Relaxed surfaces of Bi12BO20 (I23)

Miller indices refer to the conventional cell with roughly a = 9.9 Å. A slab's termination, or an adsorbate's site, needn't be the most stable one. Unless it was free, the lattice is the bulk crystal's, which may come from another functional.

A (211) slab (3 B, 36 Bi and 60 O atoms, net moment 0.7 μB), relaxed in r2SCAN+rVV10 with the first 37 atoms held:
99
Lattice="8.6267 0 0 0 14.0873 0 0 0 27.2547" pbc="T T F"
O 0.55 6.175 11.297
Bi 5.762 1.127 11.647
O 6.301 12.264 11.891
Bi 0.139 13.083 11.931
Bi 3.015 5.732 11.986
Bi 0.011 8.048 12.021
O 2.152 8.654 11.971
O 7.903 0.868 12.197
O 4.601 4.225 12.276
O 4.601 9.862 12.276
O 6.251 7.044 12.489
Bi 1.98 2.132 12.582
O 1.725 0 13.09
Bi 6.496 10.487 13.216
O 2.253 11.396 13.249
Bi 3.62 12.96 13.162
O 6.547 2.742 13.524
O 2.152 4.565 13.475
Bi 3.015 9.36 13.726
O 3.671 1.823 13.751
O 0.576 7.044 13.903
O 4.252 7.044 13.903
B 5.751 7.044 13.903
O 8.005 12.477 13.932
Bi 0.011 4.912 13.974
O 0.796 2.479 14.434
Bi 4.856 3.6 14.376
O 0.55 9.735 14.454
O 5.129 11.345 14.527
O 6.251 5.819 14.61
O 6.251 8.268 14.61
Bi 7.731 1.312 14.751
Bi 0.745 11.771 15.331
O 3.425 13.219 15.363
Bi 0.011 8.171 15.714
O 0.55 5.221 15.958
Bi 3.015 6.039 15.997
Bi 5.569 0.302 7.72
O 7.681 1.155 7.841
O 5.602 12.288 7.85
Bi 6.123 6.191 8.02
Bi 0.513 12.936 8.064
O 1.545 2.916 8.223
O 1.656 11.207 8.208
O 5.5 8.114 8.353
O 3.492 0.443 8.459
Bi 7.796 9.358 8.579
O 7.913 7.076 8.663
Bi 3.396 2.858 9.138
O 7.909 4.395 9.173
Bi 0.939 5.651 9.22
Bi 8.507 2.227 9.387
O 7.868 11.825 9.407
O 4.14 10.318 9.612
O 1.494 13.896 9.724
B 3.002 0.032 9.768
O 6.103 -0.001 9.792
O 5.266 5.632 9.849
O 0.78 8.984 9.84
Bi 5.666 11.939 9.898
Bi 2.11 10.768 10.205
O 6.137 2.716 10.362
O 6.616 9.683 10.365
O 3.614 12.903 10.372
O 2.335 4.23 10.487
Bi 4.857 8.458 10.511
O 3.246 1.267 10.638
Bi 6.479 4.681 11.276
Bi 5.781 12.803 16.029
Bi 2.833 1.038 16.084
O 5.083 1.548 16.076
O 0.63 0.07 16.205
O 7.448 11.25 16.295
O 7.487 2.811 16.389
O 2.115 7.909 16.486
Bi 4.98 9.233 16.771
Bi 6.5 5.91 16.964
O 4.59 7.047 17.182
O 5.025 4.372 17.261
Bi 0.576 3.688 17.535
O 7.232 0.061 17.557
O 5.127 11.607 17.629
B 0.096 14.007 17.598
Bi 6.136 1.95 17.806
O 6.739 8.941 17.783
O 0.807 9.849 17.926
O 3.379 0.038 17.959
O 2.351 5.431 18.066
O 0.493 12.672 18.068
Bi 2.857 11.911 18.153
Bi 7.614 10.93 18.381
O 0.65 1.005 18.465
O 7.645 4.619 18.484
Bi 2.006 8.288 18.618
O 3.634 9.501 18.55
O 3.296 2.663 18.885
Bi 3.951 4.562 19.088
Bi 2.334 0.684 19.707
O 2.738 12.632 20.058

A (110) slab (2 B, 24 Bi and 40 O atoms, net moment 2 μB), relaxed in r2SCAN+rVV10:
66
Lattice="8.6267 0 0 -2.8756 8.1333 0 0 0 28.7043" pbc="T T F"
Bi 7.997 0.857 7.465
O 1.298 2.152 7.661
O -2.028 7.635 8.002
O 6.845 4.302 8.072
O 3.955 0.365 8.179
Bi 0.34 3.799 8.715
Bi 2.119 6.698 8.718
O 3.915 7.697 8.735
Bi 2.216 0.74 9.2
O -0.699 2.014 9.295
Bi 5.98 5.734 9.275
O 3.405 4.865 9.768
Bi 5.603 2.284 9.87
O -0.684 6.461 9.907
O 1.448 3.854 10.714
O 1.787 7.28 10.718
O 6.403 4.052 10.802
B 2.949 4.056 10.91
O 3.63 2.734 10.969
O 6.273 1.403 11.664
Bi 0.021 6.263 11.87
Bi 3.622 7.308 11.918
Bi 0.1 2.018 12.154
O 3.208 4.801 12.176
O 2.3 0.117 12.332
O 6.409 6.127 12.612
Bi 5.834 4.154 12.914
Bi 3.669 1.45 13.18
O -0.709 3.593 13.293
O 2.229 7.445 13.47
O 8.001 0.588 13.616
O 1.727 2.431 13.617
Bi 1.979 4.519 14.141
Bi -2.15 7.439 14.564
O 3.639 3.673 15.088
O 4.592 6.505 15.087
O 3.401 0.517 15.234
O 6.499 4.596 15.412
Bi 3.019 8.009 15.524
Bi -0.904 2.819 15.79
O 0.765 4.018 16.093
O 2.219 6.274 16.372
O 0.582 0.558 16.529
Bi 4.745 4.833 16.551
Bi 2.807 1.784 16.786
Bi 0.147 6.174 16.835
O 4.983 2.316 17.041
O 7.119 0.267 17.735
B 8.592 0.066 17.795
O 7.437 3.321 17.902
O 3.392 0.045 17.987
O 6.026 6.716 17.991
Bi 6.037 1.977 18.834
O 0.569 5.575 18.797
O 0.576 0.765 18.937
Bi 0.537 3.483 19.43
O 5.007 4.079 19.41
Bi 2.835 6.402 19.505
Bi 2.733 0.164 19.987
O 3.076 2.19 19.969
Bi 6.344 5.654 19.989
O 1.901 7.917 20.526
O -1.101 3.821 20.632
O 2.123 4.7 20.703
O 4.472 6.008 21.044
Bi 3.893 3.759 21.24

A (111) slab (4 B, 48 Bi and 80 O atoms, net moment 3.9 μB), relaxed in r2SCAN+rVV10 with the first 53 atoms held:
132
Lattice="14.0873 0 0 7.0437 12.2 0 0 0 25.6135" pbc="T T F"
Bi 8.048 2.185 11.267
Bi 4.912 4.137 11.267
Bi 8.171 5.877 11.267
B 14.087 8.133 11.256
Bi 13.083 2.094 11.395
Bi 19.819 10.283 11.395
Bi 9.36 12.023 11.395
O 6.175 1.46 11.806
O 7.044 4.067 11.832
O 9.735 4.618 11.806
O 5.221 6.122 11.806
O 14.087 6.72 11.756
O 12.863 8.84 11.756
O 15.312 8.84 11.756
Bi 11.771 5.495 12.001
Bi 17.531 7.447 12.001
Bi 12.96 11.459 12.001
O 16.566 4.597 12.052
O 9.786 7.755 12.052
O 15.91 12.048 12.052
O 0 0 12.632
O 14.087 3.254 12.981
O 9.862 10.573 12.981
O 18.313 10.573 12.981
Bi 10.644 0.473 13.236
Bi 2.132 2.745 13.236
Bi 8.355 8.981 13.236
O 8.654 2.134 13.408
O 4.565 3.638 13.408
O 7.912 6.427 13.408
O 4.301 0.624 13.51
O 11.396 3.413 13.51
O 5.433 8.163 13.51
B 0 0 14.132
Bi 15.092 6.252 14.143
Bi 11.956 8.204 14.143
Bi 15.215 9.944 14.143
Bi 5.732 2.149 14.271
Bi 9.36 3.889 14.271
Bi 6.039 6.161 14.271
O 1.224 0.707 14.631
O 12.863 0.707 14.631
O 7.044 10.786 14.631
O 13.219 5.527 14.681
O 14.087 8.133 14.708
O 16.779 8.685 14.681
O 12.264 10.188 14.681
Bi 12.96 3.325 14.877
O 15.91 3.914 14.927
O 9.522 8.664 14.927
Bi 18.815 9.561 14.877
Bi 10.487 11.514 14.877
O 16.83 11.822 14.927
O 10.068 2.154 7.157
O 3.875 2.403 7.157
O 7.188 7.642 7.157
Bi 8.313 1.018 7.495
Bi 3.769 4.492 7.495
Bi 9.05 6.69 7.495
O 5.662 0.003 7.666
O 11.253 4.902 7.666
O 4.215 7.294 7.666
O 15.692 5.826 7.84
O 11.287 7.897 7.84
O 15.283 10.677 7.84
O 0 0 8.409
Bi 11.886 0.089 8.387
Bi 1.178 1.862 8.387
Bi 12.574 6.388 8.387
Bi 16.355 7.695 8.387
Bi 8.067 10.249 8.387
Bi 13.333 10.316 8.387
B 7.044 4.067 8.54
O 7.162 2.681 8.6
O 5.785 4.657 8.6
O 8.184 4.861 8.6
Bi 4.629 1.36 8.838
Bi 10.596 3.329 8.838
Bi 5.907 7.512 8.838
O 2.615 0.458 8.929
O 12.383 2.036 8.929
O 6.133 9.706 8.929
O 9.411 0.602 9.248
O 2.859 3.749 9.248
O 8.861 7.85 9.248
O 14.087 8.133 9.789
O 11.356 6.518 10.152
O 16.852 6.576 10.152
O 14.054 11.306 10.152
Bi 15.41 4.939 10.282
Bi 10.659 8.585 10.282
Bi 16.192 10.876 10.282
O 14.958 2.249 10.453
O 8.557 10.322 10.453
O 18.748 11.829 10.453
O 12.547 4.106 10.67
O 18.346 8.813 10.67
O 11.369 11.481 10.67
O 7.044 4.067 15.215
O 9.807 2.445 15.825
O 4.257 2.484 15.825
O 7.066 7.271 15.825
Bi 8.411 0.768 16.309
Bi 3.503 4.532 16.309
O 15.606 6.322 16.305
Bi 9.217 6.9 16.309
O 11.759 7.724 16.305
O 14.897 10.355 16.305
O 5.533 0.023 16.569
O 11.301 4.78 16.569
O 4.297 7.397 16.569
B 7.044 4.067 16.701
Bi 12.001 0.22 16.793
Bi 1.234 1.697 16.793
Bi 7.896 10.283 16.793
Bi 13.099 6.228 16.965
Bi 16.231 8.23 16.965
Bi 12.932 9.942 16.965
O 6.968 2.674 17.166
O 8.288 4.698 17.166
O 5.875 4.828 17.166
O 2.815 0.491 17.32
O 12.255 2.193 17.32
O 6.061 9.517 17.32
O 0 0 17.49
Bi 4.662 1.588 17.708
Bi 10.382 3.244 17.708
Bi 6.088 7.369 17.708
O 14.087 8.133 17.693
O 9.799 0.722 17.814
O 2.769 3.353 17.814
O 8.563 8.125 17.814

A (100) slab (3 B, 36 Bi and 60 O atoms, net moment 1 μB), relaxed in r2SCAN+rVV10 with the first 41 atoms held:
99
Lattice="9.9613 0 0 0 9.9613 0 0 0 29.4019" pbc="T T F"
O 6.306 2.428 11.495
Bi 1.724 3.145 11.475
Bi 8.237 6.816 11.475
O 3.656 7.534 11.495
O 9.096 0.866 12.211
O 0.866 9.096 12.211
O 2.553 4.83 12.67
O 7.408 5.131 12.67
Bi 3.145 0.13 13.069
Bi 6.816 9.831 13.069
Bi 5.111 3.256 13.18
Bi 4.85 6.705 13.18
O 1.993 1.993 13.338
O 7.968 7.968 13.338
O 9.811 3.656 13.773
O 0.15 6.306 13.773
O 4.83 1.325 13.898
O 5.131 8.636 13.898
O 6.973 2.988 14.333
O 2.988 6.973 14.333
Bi 0.13 1.724 14.49
Bi 9.831 8.237 14.49
Bi 8.126 4.85 14.601
Bi 1.835 5.111 14.601
O 7.534 0.15 15.001
O 2.428 9.811 15.001
O 4.115 4.115 15.46
O 5.846 5.846 15.46
Bi 6.705 1.835 16.195
O 1.325 2.553 16.175
O 8.636 7.408 16.175
Bi 3.256 8.126 16.195
B 4.981 4.981 16.326
Bi 3.256 1.835 16.456
O 8.636 2.553 16.476
O 1.325 7.408 16.476
Bi 6.705 8.126 16.456
O 5.846 4.115 17.191
O 4.115 5.846 17.191
O 2.428 0.15 17.651
O 7.534 9.811 17.651
O 8.525 0.271 7.683
O 1.439 0.242 7.786
O 4.444 5.376 8.019
O 0.156 3.479 8.115
Bi 2.205 4.739 8.06
Bi 8.148 5.174 8.141
Bi 9.939 8.215 8.44
O 7.247 7.115 8.537
Bi 9.948 1.534 8.573
O 2.872 2.827 8.626
O 4.76 8.721 8.605
O 5.27 1.366 8.673
O 9.905 6.061 8.842
Bi 6.923 0.151 9.209
Bi 3.06 9.94 9.279
Bi 5.262 6.882 9.374
O 1.929 8.016 9.35
O 8.115 2.008 9.528
Bi 4.794 3.186 9.579
O 7.483 4.797 10.052
O 2.448 5.074 10.089
O 0.855 0.91 10.442
O 9.175 9.052 10.376
Bi 1.748 6.822 11.234
O 6.308 7.591 11.235
O 3.658 2.364 11.272
Bi 8.221 3.15 11.389
B 9.953 9.936 11.411
Bi 2.176 5.009 18.029
Bi 7.78 4.992 17.976
Bi 0.14 8.241 18.049
Bi 9.828 1.779 18.108
O 3.076 3.113 18.193
O 6.849 6.846 18.197
O 5.019 1.293 18.787
O 4.969 8.684 18.791
O 7.886 2.25 19.119
O 9.457 6.515 19.108
O 0.449 3.531 19.167
O 2.011 7.775 19.206
Bi 6.72 0.105 19.583
Bi 3.278 9.865 19.597
Bi 4.782 3.195 19.676
Bi 5.144 6.778 19.701
O 7.426 4.928 20.158
O 2.587 5.045 20.152
O 9.183 9.035 20.518
O 0.237 1.22 20.69
O 3.225 2.208 20.794
O 6.698 7.755 20.8
Bi 1.495 3.248 21.028
Bi 8.529 6.905 20.987
B 0.279 9.827 20.993
Bi 8.002 3.037 21.055
Bi 1.988 7.17 21.24
O 6.142 2.301 21.283
O 3.9 7.792 21.271
O 1.354 9.267 21.609

A (111) slab (4 B, 48 Bi and 80 O atoms), relaxed in r2SCAN+rVV10 with the first 49 atoms held:
132
Lattice="14.0873 0 0 7.0437 12.2 0 0 0 25.3818" pbc="T T F"
Bi 8.355 0.848 10.709
Bi 3.6 4.54 10.709
Bi 9.175 6.812 10.709
O 15.698 6.201 10.881
O 11.609 7.705 10.881
O 14.956 10.494 10.881
O 5.433 0.029 10.983
O 11.345 4.691 10.983
O 4.352 7.48 10.983
Bi 11.956 0.071 11.616
Bi 1.127 1.811 11.616
B 7.044 4.067 11.605
Bi 8.048 10.318 11.616
Bi 12.776 6.216 11.744
Bi 16.404 7.956 11.744
Bi 13.083 10.228 11.744
O 7.044 2.653 12.105
O 5.819 4.773 12.105
O 8.268 4.773 12.105
O 0 0 12.181
O 2.691 0.551 12.155
O 12.264 2.055 12.155
O 6.175 9.594 12.155
Bi 4.728 1.428 12.35
Bi 10.487 3.38 12.35
Bi 5.916 7.392 12.35
O 9.522 0.531 12.401
O 2.742 3.688 12.401
O 8.867 7.981 12.401
O 14.087 8.133 12.981
O 11.269 6.506 13.33
O 16.906 6.506 13.33
O 14.087 11.387 13.33
Bi 15.399 4.915 13.585
Bi 10.644 8.607 13.585
Bi 16.219 10.879 13.585
O 14.956 2.361 13.757
O 8.654 10.268 13.757
O 18.652 11.772 13.757
O 12.477 4.096 13.858
O 18.389 8.757 13.858
O 11.396 11.546 13.858
Bi 8.048 2.185 14.492
Bi 4.912 4.137 14.492
Bi 8.171 5.877 14.492
B 14.087 8.133 14.48
Bi 13.083 2.094 14.62
Bi 19.819 10.283 14.62
Bi 9.36 12.023 14.62
O 0 0 7.36
O 13.871 3.342 7.519
O 18.345 10.342 7.519
O 10.046 10.716 7.519
Bi 11.318 0.168 7.755
Bi 1.53 2.314 7.755
Bi 8.283 9.718 7.755
O 4.73 0.856 7.957
O 10.981 3.669 7.957
O 5.42 7.676 7.957
O 7.825 2.3 8.083
O 5.123 4.273 8.083
O 8.183 5.627 8.083
B 0 0 8.761
Bi 5.782 2.441 8.804
Bi 9.082 3.787 8.804
Bi 6.267 5.972 8.804
Bi 15.124 6.138 8.815
Bi 11.841 8.233 8.815
Bi 15.297 10.029 8.815
O 14.087 8.133 9.128
O 12.749 0.46 9.316
O 1.067 0.929 9.316
Bi 12.644 3.452 9.25
O 16.029 3.879 9.299
O 9.432 8.579 9.299
Bi 18.863 9.224 9.25
O 7.315 10.811 9.316
Bi 10.755 11.724 9.25
O 16.801 11.942 9.299
O 13.207 5.555 9.355
O 16.761 8.66 9.355
O 12.294 10.186 9.355
O 7.044 4.067 10.095
O 4.336 2.48 10.438
O 9.772 2.515 10.438
O 7.024 7.205 10.438
O 7.044 4.067 14.827
O 14.11 6.705 15.05
O 12.839 8.828 15.05
O 15.313 8.867 15.05
O 6.177 1.486 15.204
O 9.712 4.607 15.204
Bi 11.887 5.553 15.215
O 5.242 6.108 15.204
Bi 17.422 7.518 15.215
Bi 12.953 11.329 15.215
O 16.522 4.702 15.327
O 9.898 7.74 15.327
O 15.841 11.958 15.327
O 0 0 15.434
O 14.088 3.208 16.172
O 9.821 10.596 16.172
O 18.353 10.597 16.172
Bi 10.685 0.464 16.646
Bi 2.103 2.714 16.646
Bi 8.343 9.022 16.646
O 8.424 2.396 16.699
O 4.907 3.707 16.699
O 7.801 6.097 16.699
B 0 0 16.94
O 4.224 0.738 16.939
O 11.337 3.289 16.939
O 5.571 8.174 16.939
Bi 14.923 6.158 17.215
Bi 11.959 8.398 17.215
Bi 15.38 9.844 17.215
Bi 5.865 1.971 17.288
Bi 9.448 4.094 17.288
Bi 5.818 6.136 17.288
O 1.274 0.649 17.396
O 12.888 0.779 17.396
O 6.969 10.772 17.396
O 13.091 5.376 17.687
O 16.973 8.649 17.687
O 12.197 10.375 17.687
O 14.087 8.133 17.811
Bi 13.228 3.171 18.117
Bi 18.814 9.871 18.117
Bi 10.219 11.358 18.117
O 15.493 3.855 18.236
O 9.679 9.055 18.236
O 17.089 11.49 18.236

A (332) slab (5 B, 60 Bi and 100 O atoms, net moment 2.4 μB), relaxed in r2SCAN+rVV10 with the first 66 atoms held:
165
Lattice="14.0873 0 0 0 16.5189 0 0 0 26.0742" pbc="T T F"
B 7.044 13.515 11.074
Bi 5.916 0.401 11.228
O 8.867 0.99 11.176
O 5.433 9.432 11.164
O 7.912 7.705 11.366
O 5.819 14.298 11.443
O 8.268 14.298 11.443
O 0 4.506 11.498
Bi 1.127 11.296 11.477
O 0 1.241 11.721
Bi 2.132 4.049 11.838
Bi 11.956 9.583 11.78
O 7.044 12.21 11.812
O 4.565 4.959 11.852
Bi 10.487 12.969 11.927
O 2.742 13.281 11.923
O 11.396 4.754 11.991
O 12.264 11.63 11.965
O 8.654 3.478 12.114
Bi 1.005 7.66 12.12
Bi 10.644 1.812 12.233
O 2.691 10.149 12.227
Bi 6.039 7.593 12.262
O 0 9.611 12.349
Bi 4.728 11.047 12.267
O 2.818 16.218 12.348
O 11.269 16.218 12.348
O 4.301 2.008 12.476
O 9.522 10.172 12.473
Bi 9.36 5.356 12.658
O 13.219 7.04 12.777
Bi 1.312 14.695 12.876
Bi 5.732 3.643 12.961
B 0 1.502 13.197
O 1.823 5.495 13.3
O 12.477 13.937 13.288
Bi 12.96 4.906 13.352
O 0.868 12.21 13.49
O 1.224 2.285 13.567
O 12.863 2.285 13.567
O 7.044 9.011 13.622
Bi 8.171 15.801 13.601
O 7.044 5.746 13.845
O 0 0.197 13.936
Bi 4.912 14.088 13.904
O 9.786 1.268 14.047
Bi 9.175 8.554 13.962
O 11.609 9.464 13.976
Bi 3.443 0.955 14.051
O 4.352 9.26 14.115
O 5.221 16.135 14.089
O 1.61 7.983 14.237
Bi 8.048 12.165 14.244
Bi 3.6 6.317 14.357
Bi 13.083 12.098 14.386
O 9.735 14.654 14.351
Bi 11.771 15.552 14.39
O 4.225 4.204 14.472
O 9.862 4.204 14.472
O 7.044 14.116 14.473
O 11.345 6.513 14.6
O 2.479 14.677 14.597
Bi 2.316 9.861 14.781
O 6.175 11.545 14.9
Bi 8.355 2.681 15
Bi 12.776 8.148 15.084
O 13.996 0.169 6.66
Bi 0.779 2.165 7.223
O 0.171 12.408 7.341
Bi 12.06 0.173 7.568
O 11.073 12.079 7.618
Bi 1.196 15.181 7.79
O 12.825 2.134 7.874
O 0.683 8.678 7.861
Bi 11.08 9.231 7.972
O 2.01 0.682 8.135
O 11.35 7.2 8.053
O 7.969 11.154 8.076
Bi 1.862 11.541 8.118
O 5.493 9.725 8.249
O 3.312 7.03 8.257
Bi 5.877 11.807 8.327
O 3.111 13.407 8.251
Bi 1.215 6.606 8.421
Bi 9.196 12.792 8.378
O 13.153 14.898 8.494
Bi 12.71 12.586 8.835
O 12.719 4.909 8.986
B 0.081 9.037 9.11
O 12.853 9.741 9.139
O 0.942 2.973 9.217
Bi 8.132 6.822 9.427
Bi 4.047 8.835 9.415
O 7.015 0.02 9.458
Bi 4.419 5.355 9.616
O 7.073 13.241 9.627
O 11.661 0.443 9.676
O 9.852 8.969 9.669
O 1.093 10.011 9.741
O 0.033 7.758 9.908
O 1.087 12.62 9.919
Bi 8.887 15.845 9.904
Bi 13.104 3.128 10.043
O 7.003 5.092 10.009
Bi 11.761 6.432 9.982
O 5.325 7.195 10.017
O 1.631 15.367 9.989
O 4.264 16.402 10.012
Bi 8.004 3.204 10.069
O 9.67 5.618 10.137
O 4.428 11.828 10.156
O 9.77 11.84 10.203
Bi 3.772 14.023 10.21
O 2.377 5.686 10.322
Bi 2.329 0.827 10.394
O 11.232 14.12 10.371
Bi 8.336 10.237 10.692
O 6.177 2.561 10.782
Bi 12.772 15.645 10.853
B 7.072 6.136 15.255
O 8.763 10.042 15.397
Bi 5.952 9.076 15.496
O 7.81 0.07 15.64
O 8.324 6.841 15.567
O 5.855 6.905 15.561
O 0.041 10.181 15.56
O 0.059 13.538 15.619
O 5.504 1.974 15.684
Bi 1.143 3.696 15.711
Bi 11.772 2.143 15.758
O 7.017 4.756 15.796
Bi 0.764 0.147 16.11
Bi 10.175 5.655 16.118
O 4.737 13.979 16.132
O 2.896 5.686 16.248
Bi 2.188 13.173 16.222
Bi 5.841 16.515 16.227
O 12.175 4.139 16.323
O 11.384 13.769 16.293
O 2.79 2.648 16.429
O 8.607 12.657 16.398
O 13.996 2.084 16.531
Bi 4.561 3.807 16.519
Bi 10.592 10.829 16.536
O 9.673 2.6 16.582
O 11.225 8.683 16.573
O 2.853 8.753 16.58
Bi 9.479 14.485 16.589
O 13.063 15.925 16.77
Bi 5.812 12.339 16.917
B 13.996 10.534 16.999
Bi 1.345 7.088 17.141
O 4.199 11.12 17.088
O 12.925 11.518 17.137
O 1.212 11.105 17.484
Bi 13.281 13.823 17.558
O 1.428 14.494 17.606
O 0.712 4.822 17.679
O 13.749 9.276 17.767
O 12.285 6.5 17.874
Bi 12.862 4.593 18.296
Bi 2.703 9.852 18.389
O 10.45 10.306 18.51
Bi 11.921 8.675 18.616
O 2.07 7.791 18.914

A (301) slab (4 B, 48 Bi and 80 O atoms), relaxed in r2SCAN+rVV10 with the first 48 atoms held:
132
Lattice="9.9613 0 0 4.9806 15.7501 0 0 0 27.0206" pbc="T T F"
O 6.973 4.41 11.306
O 8.636 10.249 11.31
O 5.846 13.695 11.388
O 9.811 3.6 11.626
Bi 10.092 5.659 11.556
O 7.534 7.313 11.57
O 2.428 7.599 11.665
B 4.981 12.6 11.935
O 7.408 1.851 12.206
O 4.83 5.85 12.244
O 2.553 2.137 12.301
Bi 5.111 3.791 12.314
O 5.846 11.505 12.483
O 1.993 5.04 12.565
Bi 9.831 8.931 12.647
O 8.636 14.951 12.56
O 11.286 14.856 12.846
Bi 13.217 15.625 12.806
O 14.076 13.148 13.03
O 5.131 8.364 13.082
Bi 6.705 15.543 13.054
O 12.949 10.079 13.196
Bi 3.145 6.722 13.408
Bi 6.816 6.969 13.491
Bi 11.797 11.931 13.53
Bi 8.126 12.178 13.613
O 7.968 8.821 13.825
O 10.112 10.536 13.938
Bi 1.724 3.358 13.967
O 9.096 5.753 13.99
Bi 8.237 3.275 14.214
O 6.306 4.045 14.175
Bi 4.85 9.97 14.374
O 3.656 3.949 14.46
O 10.827 7.395 14.538
O 6.973 13.86 14.456
O 2.553 1.013 14.72
Bi 10.092 15.109 14.706
O 7.408 1.299 14.815
O 9.811 13.05 14.776
B 9.961 6.3 15.085
O 7.408 11.301 15.356
O 14.791 15.3 15.394
O 12.514 11.587 15.451
Bi 5.111 13.242 15.464
O 10.827 5.205 15.633
O 3.656 8.651 15.71
O 11.954 14.49 15.715
Bi 12.201 7.895 7.24
O 10.195 7.185 7.525
Bi 5.803 8.784 7.478
O 2.424 5.72 7.564
O 4.216 2.096 7.796
Bi 2.704 0.624 7.919
Bi 10.227 5.148 7.86
Bi 6.376 0.177 8.066
O 4.359 7.447 8.099
O 4.602 10.287 8.247
O 8.23 1.022 8.372
O 12.454 13.982 8.407
O 1.172 1.992 8.489
O 7.063 14.076 8.488
O 5.232 4.193 8.569
Bi 5.046 12.25 8.806
B 4.801 2.853 8.857
O 11.88 8.938 9.02
O 7.006 8.493 9.112
O 9.933 12.22 9.214
Bi 3.622 5.459 9.323
Bi 9.876 10.147 9.398
Bi 14.553 15.472 9.392
O 5.814 1.991 9.522
O 8.764 5.5 9.473
O 6.87 11.467 9.579
O 11.31 4.705 9.773
O 10.275 14.961 9.801
Bi 6.845 6.179 9.911
O 3.64 3.257 9.989
O 2.895 0.595 10.059
Bi 7.907 13.334 10.187
Bi 11.68 13.302 10.232
Bi 8.026 2.737 10.402
Bi 1.647 2.557 10.461
O 4.144 12.052 10.749
O 12.959 15.17 10.733
O 10.057 1.152 10.904
Bi 3.129 9.434 10.906
Bi 6.584 9.798 11.038
O 11.212 10.397 11.08
Bi 4.773 0.634 11.294
Bi 4.773 2.516 15.727
O 6.232 8.503 15.941
Bi 11.564 9.102 15.983
O 10.057 1.998 16.116
Bi 8.11 9.466 16.114
O 7.978 3.73 16.287
O 9.125 6.849 16.272
Bi 8.026 0.413 16.619
Bi 1.647 0.593 16.56
Bi 2.926 5.566 16.833
Bi 6.699 5.598 16.789
O 2.895 2.555 16.961
O 8.621 15.643 17.032
Bi 11.825 12.721 17.109
O 5.294 3.939 17.22
O 6.329 14.195 17.248
O 11.851 7.433 17.442
O 5.814 1.159 17.498
O 13.744 13.4 17.548
Bi 9.573 3.428 17.629
Bi 4.895 8.753 17.622
Bi 8.602 13.441 17.698
O 4.953 6.68 17.806
O 11.987 10.407 17.908
O 6.9 9.962 18
B 4.801 0.297 18.164
Bi 10.027 6.65 18.215
O 1.172 1.158 18.531
O 2.083 4.824 18.532
O 10.212 14.708 18.452
O 8.23 2.128 18.649
O 7.473 4.918 18.614
O 9.583 8.613 18.773
O 9.34 11.454 18.922
Bi 6.376 2.973 18.955
Bi 2.704 2.526 19.102
O 4.216 1.054 19.225
Bi 5.246 13.752 19.161
Bi 10.784 10.116 19.543
O 5.215 11.715 19.496
O 7.405 13.181 19.457
Bi 7.22 11.006 19.781
